Relaxed structures from a DFT study of these cases:
- an O vacancy with added H near the interface of amorphous SiO2 on amorphous InGaZnO4 (model 2)
- an O vacancy near the interface of amorphous SiO2 on amorphous InGaZnO4 (model 2)

They can include metastable forms and reference structures, such as a clean host or a free molecule. Learned potentials proposed many of the starting structures, and made any amorphous part.

A periodic cell (Ga20HIn20O149Si35Zn20, charge +1), relaxed in HSE06:
245
Lattice="11 0 0 0 11 0 0 0 26.7144" pbc="T T T"
O 1.241 6.941 0.071
In 0.002 9.172 0.131
Zn 8.905 1.109 0.204
O 6.891 1.335 0.167
O 3.514 9.07 0.175
Zn 10.617 3.368 0.542
O 7.169 3.838 0.582
O 6.709 6.816 0.715
O 6.829 9.398 0.909
Zn 5.84 0.031 1.02
O 9.684 10.556 1.008
Ga 2.517 10.546 1.152
Zn 2.738 7.617 1.312
H 9.827 8.104 1.539
Zn 0.152 6.064 1.619
O 9.394 2.381 1.712
Zn 2.281 2.61 1.688
O 4.017 6.275 1.737
O 1.403 9.168 1.799
O 4.187 0.016 1.853
O 0.855 4.102 1.906
O 9.227 5.598 1.882
O 1.572 0.889 2.123
In 8.484 9.295 2.335
Zn 10.487 0.815 2.479
In 5.799 6.69 2.596
In 7.891 3.435 2.678
O 1.46 6.779 2.9
O 3.395 3.374 2.981
In 2.958 5.345 3.309
O 6.553 2.061 3.417
O 7.523 7.701 3.411
Ga 4.528 10.238 3.54
O 8.9 10.903 3.546
O 6.886 5.145 3.588
Ga 8.711 6.111 3.68
Ga 1.508 8.517 3.663
O 3.447 8.756 3.689
O 6.351 10.225 3.727
In 0.204 3.685 3.86
Zn 4.733 2.428 3.992
Zn 1.883 0.812 4.246
O 0.164 1.704 4.218
O 9.252 4.169 4.273
O 4.532 6.343 4.418
O 3.827 0.641 4.505
Ga 7.292 0.718 4.484
O 10.036 6.93 4.587
O 0.869 10.018 4.591
O 1.623 4.706 5.069
Zn 6.915 8.708 5.128
Zn 10.045 0.133 5.17
Ga 5.824 5.193 5.29
O 4.585 3.748 5.513
O 1.775 7.807 5.525
Ga 3.705 7.788 5.454
O 8.618 1.435 5.626
O 5.025 9.085 5.903
O 6.649 6.78 6.132
O 8.322 9.648 6.097
O 6.174 0.998 6.234
Ga 2.821 3.683 6.151
In 0.202 6.437 6.186
O 2.402 1.873 6.289
In 9.062 3.313 6.373
O 7.086 4.261 6.364
In 4.286 0.147 6.538
Ga 1.089 9.539 6.457
O 0.021 0.05 6.893
O 3.935 6.769 7.022
O 9.546 5.32 7.123
O 2.702 9.913 7.249
Zn 7.885 0.452 7.309
Zn 6.21 2.741 7.279
O 10.919 3.091 7.338
Ga 7.751 5.845 7.312
Ga 0.914 1.558 7.401
Zn 5.547 7.795 7.473
O 10.877 8.398 7.457
Ga 9.047 8.891 7.579
O 2.853 4.194 7.893
O 8.077 2.331 8.119
O 1.045 6.137 8.178
O 8.23 7.434 8.327
Ga 2.957 6.035 8.369
O 4.408 0.657 8.594
Zn 10.956 4.547 8.649
O 8.371 10.164 8.782
Zn 3.334 2.577 8.886
O 5.415 3.11 8.989
O 7.175 5.304 9.039
O 5.427 8.801 9.025
O 1.656 1.521 9.079
Ga 0.643 7.869 9.248
In 3.543 9.74 9.174
O 2.551 7.781 9.539
Ga 8.6 2.727 9.821
O 4.173 5.82 9.798
Ga 8.693 6.218 9.815
Ga 5.647 4.699 9.905
O 9.479 4.419 10.135
O 0.479 9.614 10.053
Zn 9.801 10.602 10.058
O 9.961 1.539 10.16
O 10.301 7.114 10.232
In 7.004 8.986 10.313
In 5.29 1.393 10.406
Ga 0.686 2.01 10.534
O 3.722 2.691 10.848
O 1.037 3.817 10.874
O 7.35 2.172 11.096
O 3.457 10.584 11.054
Ga 3.684 7.092 11.15
O 7.85 7.16 11.173
O 6.073 10.671 11.282
O 8.688 9.755 11.53
Ga 2.731 3.916 11.689
O 5.937 4.779 11.726
In 1.548 10.123 11.752
Zn 10.568 4.686 11.927
O 5.283 7.897 11.866
O 0.912 1.116 12.108
O 2.998 5.683 12.247
In 9.628 7.968 12.254
O 2.685 8.268 12.274
In 7.583 0.408 12.46
Zn 6.912 3.413 12.672
In 4.362 9.659 12.747
O 10.755 6.33 12.827
In 6.667 6.442 12.772
Zn 1.44 7.063 13.186
O 0.292 9.066 13.299
O 6.177 1.854 13.486
O 2.589 3.428 13.455
O 10.326 3.463 13.612
O 8.064 4.733 13.566
O 8.141 7.584 13.833
O 2.427 10.482 13.796
O 8.944 0.662 13.868
In 0.94 2.119 13.895
O 5.593 10.492 14.146
In 3.451 5.09 14.281
O 5.262 6.228 14.41
Si 1.124 9.855 14.486
Si 9.162 4.082 14.591
Si 5.603 0.994 14.745
O 0.151 0.064 14.995
O 2.16 6.514 15.075
O 4.152 1.535 15.224
Si 9.514 10.943 15.158
O 8.311 2.993 15.439
Si 8.153 8.082 15.371
O 8.998 9.443 15.369
O 4.018 8.235 15.633
O 1.633 2.446 15.737
Si 5.288 7.234 15.715
O 9.851 4.985 15.77
O 6.587 8.148 15.805
O 1.43 8.918 15.756
O 6.588 1.127 16.034
Si 3.157 2.4 16.135
Si 2.511 7.769 16.056
O 3.858 3.977 16.159
O 9.17 0.742 16.508
Si 7.976 1.82 16.489
O 8.813 7.177 16.512
O 5.079 6.209 16.951
Si 9.386 5.799 17.094
Si 4.649 4.729 17.419
O 2.529 7.492 17.63
O 3.171 1.92 17.664
O 5.925 3.877 17.818
O 8.257 5.014 17.942
O 7.952 2.374 18.002
O 10.545 6.164 18.163
O 0.762 0.743 18.434
Si 7.387 3.785 18.506
O 3.655 4.8 18.662
Si 2.036 1.732 18.788
Si 2.574 7.884 19.195
O 1.413 3.144 19.265
O 9.895 9.736 19.294
O 2.982 9.421 19.452
Si 10.875 0.019 19.592
Si 10.857 6.514 19.716
O 1.139 7.483 19.792
O 2.919 1.045 19.964
O 3.658 7.017 20.003
O 7.311 3.789 20.113
Si 3.793 5.427 20.153
O 9.924 1.091 20.373
O 0.116 5.104 20.492
O 9.709 7.391 20.468
Si 2.582 10.572 20.524
Si 1.258 3.962 20.647
Si 9.318 8.952 20.632
O 0.986 10.5 20.667
O 5.231 5.199 20.776
O 2.638 4.726 21.028
O 7.732 9.002 21.018
Si 6.484 4.4 21.357
Si 9.408 0.549 21.815
O 0.992 2.848 21.79
O 9.846 9.943 21.867
O 7.792 0.481 21.966
O 3.258 10.429 21.957
O 7.391 5.446 22.158
O 5.901 3.222 22.297
Si 7.29 9.949 22.285
O 5.705 9.802 22.408
O 10.046 1.494 22.954
Si 4.429 10.55 23.031
Si 0.469 2.235 23.172
O 4.886 1.05 23.401
O 9.618 4.917 23.388
O 8.86 7.329 23.399
Si 8.262 5.816 23.452
Si 5.311 2.579 23.629
O 7.907 9.655 23.775
O 1.38 1.174 24.017
O 3.946 3.303 24.191
O 0.489 3.443 24.239
O 0.906 5.98 24.372
Si 8.912 8.567 24.431
O 3.877 9.847 24.373
Si 10.761 4.841 24.494
O 6.431 2.758 24.801
O 7.468 5.548 24.804
O 10.351 9.04 24.929
O 3.133 7.329 24.956
Si 3.989 8.635 25.415
Si 2.02 6.29 25.497
O 5.571 8.278 25.493
Si 1.171 1.224 25.632
Si 3.437 3.448 25.709
O 8.203 8.056 25.839
O 2.755 4.888 25.945
O 10.166 4.842 26.028
O 10.724 1.736 26.142
O 2.323 2.323 26.242
O 1.51 10.779 26.275
Si 6.296 2.794 26.414
Si 6.756 8.175 26.555
O 4.699 3.08 26.694
In 8.23 5.557 26.678

A periodic cell (Ga20HIn20O149Si35Zn20, charge +2, net moment 1 μB), relaxed in HSE06:
245
Lattice="11 0 0 0 11 0 0 0 26.7144" pbc="T T T"
O 1.385 6.814 0.041
O 6.877 1.247 0.121
O 3.523 9.037 0.11
In 10.895 9.022 0.129
Zn 8.891 0.979 0.233
Zn 10.579 3.298 0.53
O 7.147 3.771 0.571
O 6.747 6.799 0.735
Zn 5.635 10.978 0.734
O 6.641 9.359 0.894
H 10.135 7.624 1.09
O 9.552 10.366 1.121
Ga 2.449 10.495 1.106
Zn 2.757 7.585 1.258
Zn 0.131 6.097 1.532
O 9.369 2.301 1.71
Zn 2.232 2.603 1.662
O 4.116 0.009 1.792
O 4.038 6.274 1.768
O 1.412 9.107 1.792
O 0.81 4.084 1.874
O 9.137 5.45 1.957
O 1.508 0.863 2.083
Zn 10.462 0.787 2.505
In 8.112 9.529 2.453
In 5.817 6.698 2.612
In 7.941 3.478 2.671
O 1.427 6.739 2.929
O 3.309 3.367 3.009
In 2.959 5.364 3.325
O 7.526 7.758 3.419
O 6.566 2.163 3.478
Ga 4.529 10.266 3.475
O 8.874 0.022 3.622
Ga 1.518 8.495 3.639
O 6.908 5.192 3.656
Ga 8.713 6.11 3.72
O 3.463 8.777 3.707
O 6.362 10.28 3.716
In 0.229 3.691 3.846
Zn 4.721 2.481 3.966
Zn 1.887 0.757 4.131
O 0.214 1.712 4.258
O 9.287 4.147 4.334
O 4.548 6.362 4.448
O 3.822 0.663 4.454
Ga 7.28 0.825 4.544
O 0.875 10.002 4.575
O 9.981 6.949 4.674
O 1.612 4.713 5.12
Zn 10.072 0.195 5.2
Zn 6.916 8.706 5.203
Ga 5.846 5.222 5.327
O 4.6 3.775 5.528
O 1.779 7.808 5.54
Ga 3.719 7.819 5.454
O 8.63 1.454 5.715
O 5.041 9.108 5.925
O 6.165 1.024 6.233
Ga 2.842 3.702 6.17
In 0.227 6.417 6.2
O 6.681 6.818 6.206
O 8.317 9.654 6.155
O 2.507 1.88 6.394
In 9.097 3.331 6.407
O 7.109 4.301 6.412
Ga 1.112 9.527 6.44
In 4.25 0.214 6.506
O 0.051 0.04 6.9
O 3.928 6.797 7.036
O 9.589 5.304 7.184
O 2.716 9.937 7.243
Zn 7.873 0.456 7.338
Zn 6.217 2.769 7.279
Ga 0.959 1.536 7.41
O 10.946 3.058 7.404
Ga 7.798 5.866 7.359
Zn 5.528 7.818 7.494
O 10.918 8.418 7.521
Ga 9.092 8.911 7.611
O 2.832 4.221 7.915
O 8.058 2.341 8.151
O 1.048 6.168 8.25
Ga 2.96 6.054 8.377
O 8.385 7.419 8.411
O 4.45 0.677 8.588
Zn 0.025 4.525 8.678
O 8.369 10.166 8.822
Zn 3.334 2.582 8.864
O 5.411 3.144 8.989
O 1.686 1.461 9.102
O 7.171 5.365 9.085
O 5.432 8.794 9.064
In 3.571 9.787 9.158
Ga 0.677 7.885 9.291
O 2.574 7.844 9.561
Ga 8.576 2.737 9.838
O 4.164 5.845 9.813
Ga 5.64 4.725 9.908
Ga 8.703 6.214 9.892
Zn 9.784 10.66 10.085
O 9.959 1.581 10.192
O 9.45 4.429 10.179
O 0.405 9.587 10.155
In 7.008 9.036 10.326
In 5.278 1.429 10.404
O 10.396 7.069 10.42
Ga 0.707 2.009 10.518
O 3.709 2.736 10.839
O 1.031 3.831 10.825
O 3.468 10.642 11.044
O 7.324 2.202 11.117
Ga 3.716 7.14 11.139
O 7.894 7.224 11.217
O 6.057 10.707 11.305
O 8.657 9.843 11.573
Ga 2.721 3.975 11.661
O 5.924 4.826 11.733
In 1.579 10.161 11.755
Zn 10.499 4.528 11.908
O 5.317 7.927 11.881
O 0.899 1.133 12.109
O 2.97 5.744 12.247
In 9.585 8.123 12.311
O 2.734 8.336 12.26
In 7.537 0.471 12.509
O 10.822 6.354 12.541
Zn 6.879 3.452 12.673
In 4.405 9.715 12.723
In 6.677 6.469 12.786
Zn 1.52 7.123 13.162
O 2.562 3.473 13.423
O 0.315 8.977 13.351
O 6.149 1.914 13.519
O 8.09 4.747 13.529
O 10.351 3.515 13.627
O 2.396 10.504 13.79
O 8.953 0.739 13.864
In 0.964 2.119 13.893
O 8.22 7.538 13.872
O 5.611 10.54 14.152
In 3.447 5.098 14.287
O 5.264 6.221 14.411
Si 1.12 9.857 14.509
Si 9.152 4.106 14.596
Si 5.589 1.039 14.773
O 0.132 0.063 14.976
O 2.131 6.554 15.033
O 4.124 1.549 15.234
Si 9.496 10.992 15.152
O 8.948 9.497 15.312
O 8.317 3.022 15.445
Si 8.171 8.102 15.396
O 4.02 8.224 15.631
O 1.621 2.483 15.73
O 9.825 5.066 15.732
Si 5.289 7.223 15.721
O 6.596 8.13 15.781
O 1.45 8.952 15.792
O 6.579 1.176 16.055
Si 2.511 7.777 16.066
Si 3.14 2.421 16.153
O 3.846 3.994 16.163
O 9.162 0.77 16.511
Si 7.975 1.857 16.51
O 8.868 7.263 16.561
O 5.08 6.207 16.958
Si 9.384 5.838 17.099
Si 4.641 4.731 17.439
O 2.531 7.46 17.627
O 3.15 1.937 17.673
O 5.915 3.873 17.826
O 8.215 5.061 17.892
O 7.974 2.421 18.012
O 10.558 6.119 18.165
O 0.756 0.73 18.41
Si 7.384 3.827 18.511
O 3.643 4.793 18.673
Si 2.017 1.721 18.798
Si 2.573 7.861 19.201
O 9.893 9.708 19.247
O 1.39 3.123 19.288
O 2.975 9.399 19.447
Si 10.861 10.996 19.561
Si 10.857 6.486 19.723
O 1.137 7.456 19.787
O 2.908 1.022 19.955
O 3.653 6.997 20.012
O 7.335 3.85 20.112
Si 3.778 5.407 20.175
O 9.903 1.069 20.328
O 9.7 7.367 20.443
O 0.1 5.083 20.509
Si 2.563 10.552 20.516
Si 9.304 8.928 20.585
O 0.966 10.477 20.639
Si 1.239 3.939 20.673
O 5.214 5.173 20.795
O 7.714 8.961 20.94
O 2.622 4.704 21.042
Si 6.485 4.401 21.373
Si 9.358 0.526 21.759
O 0.963 2.834 21.82
O 9.81 9.925 21.82
O 7.74 0.445 21.866
O 3.218 10.427 21.959
O 7.362 5.449 22.199
Si 7.247 9.911 22.195
O 5.925 3.18 22.271
O 5.662 9.721 22.285
O 9.974 1.469 22.91
Si 4.438 10.491 22.981
Si 0.4 2.186 23.172
O 4.984 0.96 23.366
O 9.597 4.924 23.418
O 8.846 7.342 23.41
Si 8.248 5.833 23.48
Si 5.347 2.504 23.593
O 7.837 9.654 23.702
O 1.297 1.103 24.004
O 3.943 3.153 24.147
O 0.391 3.359 24.278
O 3.91 9.793 24.333
O 0.936 5.879 24.363
Si 8.865 8.615 24.403
Si 10.742 4.799 24.514
O 6.45 2.733 24.775
O 7.459 5.579 24.839
O 3.163 7.249 24.868
O 10.286 9.144 24.897
Si 2.096 6.181 25.446
O 5.559 8.169 25.45
Si 3.988 8.561 25.355
Si 1.106 1.13 25.618
Si 3.437 3.31 25.662
O 8.17 8.143 25.832
O 2.833 4.779 25.879
O 10.16 4.819 26.059
O 10.666 1.628 26.172
O 2.281 2.231 26.215
O 1.434 10.682 26.257
Si 6.301 2.722 26.386
Si 6.724 8.132 26.532
O 4.688 2.926 26.662
In 8.219 5.501 26.702

A periodic cell (Ga20In20O150Si35Zn20), relaxed in r2SCAN:
245
Lattice="11 0 0 0 11 0 0 0 26.7144" pbc="T T T"
O 4.727 3.025 0.01
O 1.246 6.975 0.019
O 3.512 9.006 0.217
Zn 8.909 0.844 0.297
O 6.911 1.254 0.286
Zn 10.549 3.248 0.446
O 7.202 3.801 0.561
O 6.667 6.825 0.672
O 6.913 9.421 1
O 9.729 10.236 1.075
Ga 2.577 10.496 1.197
Zn 2.732 7.609 1.43
Zn 0.208 5.97 1.513
Zn 6.033 0.114 1.567
O 9.383 2.25 1.66
Zn 2.213 2.58 1.652
O 9.259 5.884 1.738
O 3.945 6.156 1.662
O 0.795 4.03 1.776
O 1.354 9.136 1.769
O 4.195 10.937 1.964
O 1.544 0.839 2.094
Zn 10.538 0.789 2.495
In 5.704 6.661 2.529
In 7.839 3.297 2.641
In 8.479 9.27 2.572
O 1.412 6.69 2.879
O 3.28 3.277 3.034
O 6.464 1.921 3.327
In 2.92 5.285 3.302
O 7.425 7.633 3.425
O 8.891 0.035 3.543
O 6.785 5.066 3.49
Ga 8.588 6.041 3.511
O 10.227 8.197 3.605
Ga 1.206 8.495 3.629
O 3.316 8.657 3.6
Ga 4.472 10.101 3.67
O 6.355 10.223 3.659
In 0.205 3.749 3.82
Zn 4.684 2.38 3.984
O 9.197 4.254 4.117
Zn 1.906 0.853 4.21
O 0.189 1.76 4.229
O 4.482 6.301 4.396
O 3.813 0.618 4.523
Ga 7.27 0.707 4.542
O 9.909 7.038 4.481
O 0.915 10.132 4.621
Zn 10.094 0.239 5.149
Zn 6.846 8.646 5.144
O 1.603 4.756 5.162
Ga 5.796 5.163 5.239
Ga 3.58 7.758 5.349
O 4.584 3.692 5.543
O 1.644 7.823 5.484
O 8.62 1.491 5.64
O 4.91 9.111 5.722
O 8.257 9.632 6.05
O 6.558 6.799 6.129
O 6.171 0.983 6.232
Ga 2.813 3.691 6.191
In 0.284 6.365 6.229
O 7.081 4.282 6.326
O 2.413 1.873 6.367
In 9.101 3.372 6.384
Ga 1.051 9.575 6.454
In 4.215 0.213 6.555
O 10.952 0.076 6.941
O 9.506 5.43 6.889
O 3.824 6.821 6.975
Zn 6.193 2.769 7.239
Zn 7.894 0.497 7.32
Ga 7.723 5.893 7.272
O 2.666 9.912 7.261
Ga 0.886 1.568 7.438
Zn 5.434 7.831 7.41
O 10.918 3.135 7.473
O 10.86 8.4 7.457
Ga 9.028 8.903 7.533
O 2.81 4.204 7.954
O 8.068 2.371 8.108
O 1.044 6.147 8.276
O 8.221 7.453 8.334
Ga 2.965 6.061 8.388
O 4.396 0.683 8.609
O 8.367 10.186 8.752
Zn 3.345 2.55 8.876
Zn 0.255 4.446 8.88
O 5.41 3.121 8.967
O 7.23 5.266 9.009
O 5.411 8.85 8.951
O 1.665 1.476 9.108
Ga 0.641 7.887 9.247
In 3.507 9.772 9.183
O 2.567 7.796 9.574
Ga 8.612 2.765 9.8
O 4.238 5.869 9.764
Ga 8.727 6.211 9.795
Ga 5.679 4.706 9.877
O 0.51 9.64 10.035
Zn 9.821 10.597 10.003
O 9.94 1.536 10.175
O 9.502 4.433 10.172
O 10.312 7.138 10.26
In 7.013 8.968 10.251
In 5.311 1.399 10.411
Ga 0.676 1.976 10.542
O 3.71 2.677 10.847
O 1.029 3.827 10.803
O 7.361 2.19 11.084
Ga 3.697 7.117 11.13
O 3.468 10.623 11.076
O 7.858 7.143 11.154
O 6.093 10.651 11.285
O 8.723 9.755 11.496
Ga 2.732 3.925 11.654
O 5.92 4.767 11.715
O 5.306 7.906 11.833
In 1.559 10.12 11.767
Zn 10.537 4.685 11.938
O 0.891 1.109 12.124
O 2.993 5.694 12.207
In 9.64 7.964 12.242
O 2.71 8.277 12.306
In 7.652 0.421 12.4
Zn 6.908 3.41 12.656
In 6.671 6.439 12.749
In 4.407 9.677 12.734
O 10.762 6.312 12.862
Zn 1.446 7.065 13.164
O 0.298 9.063 13.32
O 2.545 3.441 13.423
O 6.195 1.839 13.469
O 10.318 3.461 13.606
O 8.058 4.743 13.55
O 8.147 7.585 13.826
O 2.432 10.505 13.823
O 8.973 0.693 13.861
In 0.929 2.103 13.91
In 3.45 5.09 14.248
O 5.595 10.475 14.191
O 5.261 6.237 14.399
Si 1.135 9.856 14.505
Si 9.155 4.091 14.579
Si 5.611 0.995 14.736
O 0.161 0.067 15.021
O 2.153 6.504 15.073
O 4.155 1.557 15.2
Si 9.52 10.956 15.152
O 8.296 3.009 15.433
Si 8.153 8.091 15.361
O 8.988 9.459 15.362
O 4.011 8.235 15.647
Si 5.286 7.239 15.709
O 1.63 2.469 15.75
O 9.845 4.992 15.763
O 6.586 8.154 15.802
O 1.427 8.915 15.781
O 6.582 1.142 16.041
Si 3.162 2.404 16.129
Si 2.504 7.754 16.06
O 3.858 3.983 16.152
O 9.173 0.755 16.503
Si 7.976 1.831 16.483
O 8.817 7.194 16.513
O 5.088 6.213 16.954
Si 9.386 5.809 17.087
Si 4.654 4.73 17.411
O 2.522 7.456 17.637
O 3.18 1.9 17.656
O 5.931 3.87 17.802
O 7.972 2.381 17.999
O 8.256 5.03 17.95
O 10.556 6.166 18.152
O 0.755 0.719 18.42
Si 7.391 3.787 18.501
O 3.664 4.778 18.662
Si 2.035 1.708 18.775
O 1.409 3.123 19.248
Si 2.575 7.855 19.201
O 9.882 9.707 19.289
O 2.977 9.397 19.452
Si 10.862 10.996 19.58
Si 10.853 6.493 19.716
O 1.143 7.455 19.815
O 2.91 1.021 19.961
O 3.668 6.991 20.007
O 7.302 3.763 20.106
Si 3.792 5.397 20.16
O 9.91 1.068 20.365
O 0.095 5.071 20.478
O 9.697 7.363 20.468
Si 2.571 10.549 20.528
Si 1.244 3.933 20.637
Si 9.303 8.926 20.636
O 0.972 10.476 20.658
O 5.218 5.149 20.807
O 2.621 4.705 21.022
O 7.715 8.974 21.024
Si 6.503 4.379 21.369
Si 9.392 0.525 21.812
O 0.978 2.813 21.776
O 9.837 9.919 21.866
O 7.773 0.458 21.954
O 3.233 10.395 21.965
O 7.439 5.453 22.1
O 5.974 3.211 22.35
Si 7.263 9.927 22.29
O 5.677 9.769 22.409
O 10.038 1.463 22.951
Si 4.404 10.522 23.048
Si 0.47 2.195 23.167
O 9.674 4.935 23.346
O 4.867 1.034 23.363
Si 8.295 5.806 23.415
O 8.858 7.332 23.389
Si 5.349 2.537 23.659
O 7.884 9.647 23.78
O 1.403 1.131 23.984
O 4.002 3.297 24.218
O 0.485 3.396 24.242
O 0.973 5.936 24.358
Si 8.908 8.569 24.428
O 3.85 9.829 24.391
Si 10.796 4.822 24.48
O 7.468 5.498 24.739
O 6.467 2.619 24.842
O 10.368 9.073 24.834
O 3.219 7.295 24.967
Si 2.08 6.273 25.497
O 5.635 8.387 25.516
Si 4.031 8.633 25.457
Si 1.214 1.165 25.609
Si 3.474 3.42 25.738
O 8.246 8.063 25.864
O 10.168 4.806 25.997
O 2.78 4.859 25.966
O 10.73 1.567 26.128
O 2.332 2.294 26.214
O 1.629 10.733 26.239
Si 6.329 2.69 26.46
In 8.204 5.564 26.628
Si 6.799 8.245 26.613
In 0.177 9.151 26.69
